Relaxed surfaces of Ba6Cd2As2S5 (R-3m)

Miller indices refer to the conventional cell with roughly a = 4.5 Å, c = 79.0 Å. A slab's termination, or an adsorbate's site, needn't be the most stable one. Unless it was free, the lattice is the bulk crystal's, which may come from another functional.

A (1 0 -1 13) slab (8 As, 24 Ba, 8 Cd and 20 S atoms), relaxed in r2SCAN:
60
Lattice="4.5432 0 0 -2.2716 31.33 0 0 0 27.8854" pbc="T T F"
Cd 0 11.975 8.518
As 2.272 13.362 8.483
Ba 0 15.773 8.571
S 2.272 18.01 8.695
Ba 0 20.269 8.802
S 2.272 22.523 8.913
Ba 0 24.776 8.992
S 2.272 27.037 9.076
Ba 0 29.292 9.146
S 0 0.228 9.225
Ba 2.272 2.48 9.296
As 0 9.441 9.343
S 0 4.754 9.371
Ba 2.272 6.981 9.4
Cd 2.272 10.717 10.183
Cd 2.272 13.991 11.148
As 0 15.406 11.841
Ba 2.272 17.836 11.842
S 0 20.123 11.932
Ba 2.272 22.381 12.06
S 0 24.652 12.129
Ba 2.272 26.916 12.224
S 0 29.186 12.279
Ba 0 0.122 12.374
S 2.272 2.392 12.425
Ba 0 4.664 12.524
S 2.272 6.934 12.564
Ba 0 9.205 12.734
As 2.272 11.646 12.742
Cd 0 13.051 13.38
Cd 0 16.138 14.506
As 2.272 17.543 15.144
Ba 0 19.984 15.152
S 2.272 22.255 15.321
Ba 0 24.525 15.361
S 2.272 26.797 15.46
Ba 0 29.067 15.511
S 0 0.003 15.606
Ba 2.272 2.273 15.661
S 0 4.537 15.756
Ba 2.272 6.808 15.825
S 0 9.065 15.953
Ba 2.272 11.353 16.043
As 0 13.783 16.044
Cd 2.272 15.198 16.737
Cd 2.272 18.472 17.702
As 0 19.748 18.542
Ba 2.272 22.208 18.486
S 0 24.435 18.514
Ba 2.272 26.709 18.59
S 0 28.961 18.661
Ba 2.272 31.227 18.739
S 2.272 2.152 18.809
Ba 0 4.413 18.893
S 2.272 6.666 18.973
Ba 0 8.92 19.083
S 2.272 11.179 19.19
Ba 0 13.416 19.314
As 2.272 15.827 19.402
Cd 0 17.214 19.367

A (1 0 -1 16) slab (8 As, 24 Ba, 8 Cd and 20 S atoms), relaxed in r2SCAN:
60
Lattice="4.5432 0 0 0 33.6335 0 0 0 26.8453" pbc="T T F"
As 0 8.665 7.866
Ba 2.272 6.278 8.058
S 0 4.03 8.301
Ba 2.272 1.809 8.439
Cd 2.272 9.861 8.421
S 0 33.19 8.602
Ba 2.272 30.959 8.743
S 0 28.703 8.9
Ba 2.272 26.478 9.036
S 0 24.212 9.184
Ba 2.272 22.004 9.3
S 0 19.725 9.442
Ba 2.272 17.535 9.505
Cd 2.272 13.768 9.742
As 0 15.123 9.658
As 2.272 11.325 10.827
Ba 0 8.79 11.167
S 2.272 6.579 11.295
Ba 0 4.312 11.423
Cd 0 12.67 11.546
S 2.272 2.051 11.576
Ba 0 33.429 11.742
S 2.272 31.168 11.874
Ba 0 28.919 12.05
S 2.272 26.653 12.167
Cd 0 15.969 12.272
Ba 0 24.419 12.337
S 2.272 22.123 12.436
Ba 0 19.893 12.577
As 2.272 17.431 12.802
As 0 13.748 14.043
Ba 2.272 11.286 14.268
S 0 9.056 14.409
Ba 2.272 6.76 14.508
Cd 2.272 15.21 14.574
S 0 4.525 14.678
Ba 2.272 2.259 14.795
S 0 0.011 14.971
Ba 2.272 31.384 15.104
Cd 2.272 18.509 15.299
S 0 29.128 15.27
Ba 2.272 26.866 15.422
S 0 24.6 15.551
Ba 2.272 22.388 15.679
As 0 19.854 16.018
Cd 0 17.411 17.104
As 2.272 16.056 17.187
Ba 0 13.644 17.34
S 2.272 11.454 17.404
Ba 0 9.175 17.545
S 2.272 6.967 17.662
Ba 0 4.701 17.809
S 2.272 2.476 17.945
Ba 0 0.22 18.102
S 2.272 31.622 18.243
Cd 0 21.318 18.425
Ba 0 29.37 18.406
S 2.272 27.148 18.544
Ba 0 24.901 18.787
As 2.272 22.514 18.98

A (0001) slab (2 As, 6 Ba, 2 Cd and 5 S atoms), relaxed in r2SCAN:
15
Lattice="4.5432 0 0 -2.2716 3.9345 0 0 0 40.0957" pbc="T T F"
Cd 0 0 8.11
As 0 2.623 8.66
Ba 2.272 1.312 10.782
S 0 0 12.633
Ba 0 2.623 14.486
S 2.272 1.312 16.339
Ba 0 0 18.194
S 0 2.623 20.048
Ba 2.272 1.312 21.902
S 0 0 23.756
Ba 0 2.623 25.61
S 2.272 1.312 27.462
Ba 0 0 29.314
As 0 2.623 31.436
Cd 2.272 1.312 31.985

A (1 0 -1 10) slab (12 As, 36 Ba, 12 Cd and 30 S atoms), relaxed in r2SCAN with the first 32 atoms held:
90
Lattice="9.0864 0 0 0 29.3749 0 0 0 26.3618" pbc="T T F"
Ba 2.272 23.616 11.421
Ba 6.815 23.616 11.421
S 0 25.862 11.766
S 4.543 25.862 11.766
Ba 2.272 28.107 12.112
Ba 6.815 28.107 12.112
S 0 0.977 12.457
S 4.543 0.977 12.457
Cd 0 12.65 12.496
Cd 4.543 12.65 12.496
Ba 2.272 3.222 12.802
Ba 6.815 3.222 12.802
S 0 5.466 13.148
S 4.543 5.466 13.148
As 2.272 13.98 13.298
As 6.815 13.98 13.298
Ba 2.272 7.71 13.495
Ba 6.815 7.71 13.495
Ba 0 16.395 13.558
Ba 4.543 16.395 13.558
As 0 10.125 13.755
As 4.543 10.125 13.755
S 2.272 18.638 13.904
S 6.815 18.638 13.904
Ba 0 20.883 14.25
Ba 4.543 20.883 14.25
Cd 2.272 11.455 14.557
Cd 6.815 11.455 14.557
S 2.272 23.128 14.596
S 6.815 23.128 14.596
Ba 0 25.373 14.941
Ba 4.543 25.373 14.941
Ba 0.001 22.441 7.954
S 2.11 24.364 8.363
S 6.975 24.359 8.373
Ba 4.545 26.304 8.641
Ba 9.082 26.576 8.691
S 6.775 28.71 8.991
S 2.309 28.695 9.068
Ba 4.546 1.476 9.333
Ba 9.081 1.493 9.344
Cd 2.274 10.927 9.62
Cd 6.812 10.926 9.619
S 2.264 3.726 9.682
S 6.821 3.726 9.691
As 0 12.298 9.763
As 4.544 12.305 9.763
Ba 0 5.897 9.964
Ba 4.542 5.89 9.964
As 2.272 8.321 10.141
As 6.814 8.321 10.14
Ba 2.265 14.667 10.086
Ba 6.821 14.668 10.086
S 0.002 16.893 10.427
S 4.543 16.863 10.421
Ba 2.323 19.081 10.819
Ba 6.766 19.079 10.823
S 0 21.317 10.825
Cd 0 9.495 11.114
Cd 4.543 9.493 11.116
S 4.545 21.266 11.184
S 6.813 27.731 15.181
Ba 4.593 0.548 15.542
Ba 9.035 0.547 15.545
S 2.272 27.681 15.535
S 2.27 2.738 15.941
S 6.815 2.768 15.947
Cd 2.271 14.586 15.94
Cd 6.817 14.591 15.941
Ba 0.005 4.983 16.258
Ba 4.538 4.982 16.258
S 2.272 7.197 16.615
S 6.815 7.195 16.613
As 0.003 15.753 16.913
As 4.542 15.753 16.907
Ba 4.544 9.405 16.966
Ba 9.085 9.405 16.966
Ba 2.278 18.171 17.087
Ba 6.812 18.189 17.098
As 2.272 11.772 17.29
As 6.815 11.775 17.289
S 9.051 20.324 17.302
Cd 0.001 13.149 17.434
Cd 4.543 13.148 17.429
S 4.582 20.311 17.378
Ba 2.277 22.444 17.676
Ba 6.813 22.716 17.726
S 0.162 24.65 18.003
S 4.384 24.655 17.993
Ba 2.271 26.575 18.406
